Relaxed structures: R-3m HgIn(10-14) on Pn-3m SiC2N4(111)

7 cells of HgIn(10-14) on 2 of SiC2N4(111), with [04-4-1] along [10-1]; the film is strained by +1.5% and −3.3% in the plane and +1.8% along its normal. The learned potential PET-MAD placed the film on the substrate, for up to three pairs of terminations. DFT then relaxed up to 6 Å on each side of the interface, with the rest of the substrate held and the rest of the film rigid, and the same atoms of each slab alone.

The interface (40 C, 42 Hg, 42 In, 80 N and 20 Si atoms), relaxed in r2SCAN+rVV10:
224
Lattice="9.3895 0 0 0 16.2631 0 0 0 44.8" pbc="T T F"
N 8.855 0.623 7.024
N 4.161 8.755 7.024
C 9.133 0.301 8.145
C 4.439 8.433 8.145
N 8.308 3.932 8.21
N 3.613 12.063 8.21
N 6.016 3.112 8.336
C 7.15 3.517 8.302
N 1.321 11.244 8.336
C 2.455 11.649 8.302
N 1.472 5.182 8.4
Si 9.228 5.287 8.428
N 8.514 6.764 8.428
N 6.167 13.313 8.4
Si 4.534 13.419 8.428
N 3.819 14.895 8.428
C 2.371 4.34 8.502
C 8.805 7.964 8.546
C 7.066 12.471 8.502
C 4.111 16.096 8.546
N 4.302 0.99 8.648
N 3.306 3.602 8.551
N 8.996 9.121 8.648
N 8.001 11.734 8.551
Si 4.575 2.593 9.112
Si 9.269 10.725 9.112
N 4.748 8.079 9.312
N 0.054 16.21 9.312
N 4.727 2.706 10.75
N 0.033 10.837 10.75
Si 4.698 8.13 10.936
Si 0.003 16.261 10.936
N 0.006 1.569 11.607
N 3.333 7.343 11.582
N 6.06 7.33 11.576
N 4.701 9.701 11.607
N 1.365 15.461 11.576
N 8.028 15.474 11.582
C 0 2.711 11.967
C 4.695 2.711 11.967
C 2.347 6.776 11.967
C 7.042 6.776 11.967
C 0 10.842 11.967
C 4.695 10.842 11.967
C 2.347 14.908 11.967
C 7.042 14.908 11.967
N 0 3.844 12.367
N 1.366 6.21 12.367
N 8.024 6.21 12.367
N 4.695 11.975 12.367
N 3.329 14.341 12.367
N 6.061 14.341 12.367
Si 0 5.421 12.925
Si 4.695 13.553 12.925
N 4.695 2.711 13.169
N 0 10.842 13.169
N 0 5.421 14.598
N 4.695 13.553 14.598
Si 4.695 2.711 14.842
Si 0 10.842 14.842
N 3.329 1.922 15.399
N 6.061 1.922 15.399
N 4.695 4.288 15.399
N 1.366 10.053 15.399
N 8.024 10.053 15.399
N 0 12.419 15.399
C 2.347 1.355 15.8
C 7.042 1.355 15.8
C 0 5.421 15.8
C 4.695 5.421 15.8
C 2.347 9.487 15.8
C 7.042 9.487 15.8
C 0 13.553 15.8
C 4.695 13.553 15.8
N 1.366 0.789 16.201
N 8.024 0.789 16.201
N 4.695 6.554 16.201
N 3.329 8.92 16.201
N 6.061 8.92 16.201
N 0 14.686 16.201
Si 0 0 16.758
Si 4.695 8.132 16.758
N 0 5.421 17.002
N 4.695 13.553 17.002
N 0 0 18.431
N 4.695 8.132 18.431
Si 0 5.421 18.675
Si 4.695 13.553 18.675
N 1.366 4.632 19.232
N 8.024 4.632 19.232
N 0 6.998 19.232
N 3.329 12.764 19.232
N 6.061 12.764 19.232
N 4.695 15.13 19.232
C 0 0 19.633
C 4.695 0 19.633
C 2.347 4.066 19.633
C 7.042 4.066 19.633
C 0 8.132 19.633
C 4.695 8.132 19.633
C 2.347 12.197 19.633
C 7.042 12.197 19.633
N 4.703 1.128 20.047
N 3.338 3.501 20.008
N 0.004 9.259 20.049
N 1.368 11.628 20.033
N 8.016 11.626 20.043
N 6.079 3.49 20.067
Si 4.692 2.709 20.613
Si -0.001 10.844 20.608
N 4.763 8.095 20.834
N 9.35 16.17 20.834
N 4.645 2.693 22.306
N 9.369 10.88 22.296
Si 0.238 0.506 22.375
N 0.271 2.182 22.381
C 9.379 3.351 22.43
N 9.137 4.534 22.436
Si 4.275 8.509 22.385
N 2.671 8.063 22.621
N 4.399 10.163 22.64
C 4.687 11.333 22.677
N 4.973 12.505 22.688
N 3.768 14.971 22.727
C 1.594 7.552 22.773
C 2.742 15.593 22.833
N 0.469 7.139 22.948
N 1.734 16.252 22.959
C 4.012 3.207 23.217
N 6.457 14.747 23.169
N 7.285 6.312 23.298
C 6.304 6.997 23.34
C 7.407 15.468 23.251
C 0.514 10.742 23.376
N 8.386 16.192 23.395
Si 8.91 5.826 23.54
N 5.279 7.653 23.461
Si 4.951 14.004 23.51
N 3.438 3.696 24.172
N 0.977 10.586 24.494
Hg 6.83 2.995 25.504
Hg 7.363 12.012 25.514
In 1.94 2.696 25.648
In 0.454 8.681 25.711
In 4.64 4.873 25.822
Hg 0.12 5.031 25.856
Hg 2.889 7.195 25.904
In 6.925 9.016 25.916
Hg 0.987 14.73 25.86
In 8.806 0.927 26.036
Hg 4.299 10.151 26.048
In 1.964 11.936 26.03
In 4.33 13.834 26.05
Hg 3.741 0.469 26.208
Hg 7.017 6.115 27.264
Hg 7.521 14.488 27.297
In 6.26 0.809 27.991
Hg 4.103 2.956 28.047
In 2.022 5.123 28.117
In 4.753 7.774 28.246
Hg 2.141 9.895 28.236
Hg 5.254 12.393 28.336
In 8.44 3.514 28.366
Hg 9.386 7.561 28.441
In 0.24 12.594 28.438
Hg 1.027 1.073 28.531
In 7.42 10.252 28.564
In 3.051 14.871 28.648
Hg 5.481 15.2 30.315
In 6.02 3.497 30.364
Hg 4.068 5.676 30.364
In 4.549 10.344 30.445
Hg 7.904 1.132 30.527
In 3.421 1.213 30.483
Hg 1.267 3.494 30.54
In 2.099 7.934 30.525
Hg 6.644 8.148 30.536
Hg 2.637 12.627 30.481
In 0.409 15.041 30.478
In 8.459 5.793 30.595
Hg 0.042 10.399 30.623
In 7.193 12.859 30.606
In 0.354 1.805 32.846
Hg 5.048 1.805 32.846
In 3.036 4.128 32.846
Hg 7.731 4.128 32.846
Hg 1.024 6.452 32.846
In 5.719 6.452 32.846
Hg 3.707 8.775 32.846
In 8.402 8.775 32.846
In 1.695 11.098 32.846
Hg 6.39 11.098 32.846
In 4.378 13.422 32.846
Hg 9.072 13.422 32.846
Hg 2.366 15.745 32.846
In 7.06 15.745 32.846
In 6.968 2.286 35.114
In 0.262 4.609 35.114
In 2.944 6.933 35.114
In 5.627 9.256 35.114
In 8.31 11.579 35.114
In 1.603 13.903 35.114
In 4.286 16.226 35.114
Hg 8.932 0.023 35.229
Hg 2.225 2.347 35.229
Hg 4.908 4.67 35.229
Hg 7.591 6.993 35.229
Hg 0.884 9.317 35.229
Hg 3.567 11.64 35.229
Hg 6.249 13.963 35.229
In 4.636 2.263 37.356
In 7.319 4.587 37.356
In 0.612 6.91 37.356
In 3.295 9.233 37.356
In 5.977 11.556 37.356
In 8.66 13.88 37.356
In 1.953 16.203 37.356
Hg 9.326 2.252 37.769
Hg 2.619 4.575 37.769
Hg 5.302 6.898 37.769
Hg 7.985 9.221 37.769
Hg 1.278 11.545 37.769
Hg 3.961 13.868 37.769
Hg 6.643 16.191 37.769

The strained slab of R-3m HgIn(10-14) alone (42 Hg and 42 In atoms), relaxed in r2SCAN+rVV10:
84
Lattice="9.3895 0 0 0 16.2631 0 0 0 25.6" pbc="T T F"
Hg 0 5.833 6.631
Hg 1.069 15.1 6.807
Hg 3.542 0.76 6.95
Hg 2.341 7.86 6.85
Hg 7.299 12.188 6.957
Hg 5.99 2.849 7.12
In 7.219 8.438 7.078
Hg 4.657 10.109 7.067
In 0.388 10.306 7.127
In 2.658 12.497 7.127
In 8.554 1.241 7.245
In 5.18 14.375 7.199
In 1.57 3.185 7.255
In 3.946 5.149 7.284
Hg 6.846 5.621 8.48
Hg 8.087 14.664 8.86
In 4.684 7.6 9.241
In 6.006 0.494 9.29
Hg 9.313 7.814 9.363
Hg 1.234 0.94 9.549
Hg 2.547 9.955 9.5
Hg 5.048 12.307 9.533
Hg 3.937 2.999 9.594
In 8.589 3.477 9.598
In 0.582 12.447 9.566
In 3.096 14.732 9.627
In 1.875 5.473 9.68
In 7.413 10.315 9.655
Hg 8.055 1.045 11.561
Hg 4.236 5.637 11.596
Hg 6.685 8.037 11.55
In 6.148 3.345 11.693
In 7.363 12.755 11.739
In 0.551 15.027 11.733
Hg 5.416 14.978 11.661
In 3.396 0.994 11.786
Hg 1.326 3.396 11.808
In 8.573 5.835 11.775
In 2.08 7.907 11.76
Hg 0.102 10.301 11.771
In 4.715 10.257 11.762
Hg 2.677 12.646 11.787
In 0.393 1.762 14.085
Hg 5.088 1.762 14.085
In 3.076 4.085 14.085
Hg 7.771 4.085 14.085
Hg 1.064 6.409 14.085
In 5.759 6.409 14.085
Hg 3.747 8.732 14.085
In 8.441 8.732 14.085
In 1.735 11.055 14.085
Hg 6.429 11.055 14.085
In 4.417 13.379 14.085
Hg 9.112 13.379 14.085
Hg 2.405 15.702 14.085
In 7.1 15.702 14.085
In 7.008 2.243 16.354
In 0.301 4.566 16.354
In 2.984 6.89 16.354
In 5.667 9.213 16.354
In 8.349 11.536 16.354
In 1.643 13.859 16.354
In 4.325 16.183 16.354
Hg 2.265 2.304 16.469
Hg 4.948 4.627 16.469
Hg 7.63 6.95 16.469
Hg 0.924 9.274 16.469
Hg 3.606 11.597 16.469
Hg 6.289 13.92 16.469
Hg 8.972 16.243 16.469
In 4.676 2.22 18.596
In 7.358 4.543 18.596
In 0.652 6.867 18.596
In 3.334 9.19 18.596
In 6.017 11.513 18.596
In 8.7 13.837 18.596
In 1.993 16.16 18.596
Hg 9.366 2.208 19.009
Hg 2.659 4.532 19.009
Hg 5.342 6.855 19.009
Hg 8.024 9.178 19.009
Hg 1.317 11.502 19.009
Hg 4 13.825 19.009
Hg 6.683 16.148 19.009
